Relaxed point defects in FeCo3Ti2Ge2 (Pn-3m)

Each is one defect in a periodic cell, named by the atoms that it adds and removes. Nearby atoms may have rearranged, and its site needn't be the most stable one. Unless it was free, the lattice is the bulk crystal's, which may come from another functional.

One Fe vacancy (Co24Fe7Ge16Ti16, net moment 22 μB), relaxed in r2SCAN:
63
Lattice="5.8013 -5.8013 -5.8013 5.8013 5.8013 -5.8013 5.8013 5.8013 5.8013" pbc="T T T"
Co 8.702 0 -8.702
Ti 10.165 1.432 -7.233
Co 5.805 -2.902 -5.797
Co 8.704 -0.004 -5.797
Co 8.702 2.901 -5.801
Co 11.607 2.902 -5.805
Ge 4.364 -4.353 -4.353
Ti 7.233 1.437 -4.369
Ge 10.155 1.437 -4.353
Ti 4.369 4.369 -4.364
Ge 7.249 4.364 -4.353
Ti 10.171 4.364 -4.369
Ge 13.051 4.353 -4.364
Ge 7.253 -1.452 -4.349
Fe 2.901 -2.901 -2.901
Co 5.768 -2.901 -2.901
Co 2.901 0 -2.901
Co 5.805 -0.004 -2.899
Co 8.702 0.033 -2.901
Fe 2.901 2.901 -2.901
Co 5.801 2.901 -2.901
Fe 8.702 2.901 -2.901
Co 11.603 2.901 -2.901
Co 5.805 5.805 -2.902
Co 8.702 5.768 -2.901
Co 11.599 5.805 -2.899
Ti 7.321 -1.52 -1.52
Ge 7.253 7.253 -1.452
Ti 10.083 7.321 -1.52
Ti 1.437 -1.432 -1.432
Ge 4.364 -1.448 -1.448
Ge 1.448 1.448 -1.437
Ti 4.369 1.432 -1.437
Ge 7.249 1.437 -1.448
Ti 10.171 1.437 -1.432
Ge 4.353 4.353 -1.437
Ti 7.233 4.364 -1.432
Ge 10.155 4.364 -1.448
Ti 13.034 4.369 -1.437
Ge 13.04 7.249 -1.448
Fe 0.021 0.021 0.021
Co 2.899 0.004 0.004
Fe 5.822 -0.021 -0.021
Co 8.7 -0.004 -0.004
Co 2.901 2.901 -0.033
Co 5.797 2.902 0.004
Co 8.702 2.901 0
Fe 5.78 5.78 0.021
Co 8.704 5.805 -0.004
Fe 11.581 5.822 -0.021
Co 8.702 8.702 0.033
Co 11.599 8.7 -0.004
Ti 7.239 1.432 1.432
Ge 7.239 4.353 1.448
Ti 10.165 4.369 1.432
Ti 7.233 7.233 1.437
Ge 10.155 7.249 1.437
Ti 1.52 1.52 1.52
Ge 4.349 1.452 1.452
Ti 4.282 4.282 1.52
Co 5.834 2.901 2.901
Co 5.797 5.797 2.899
Ge 4.349 4.349 4.349
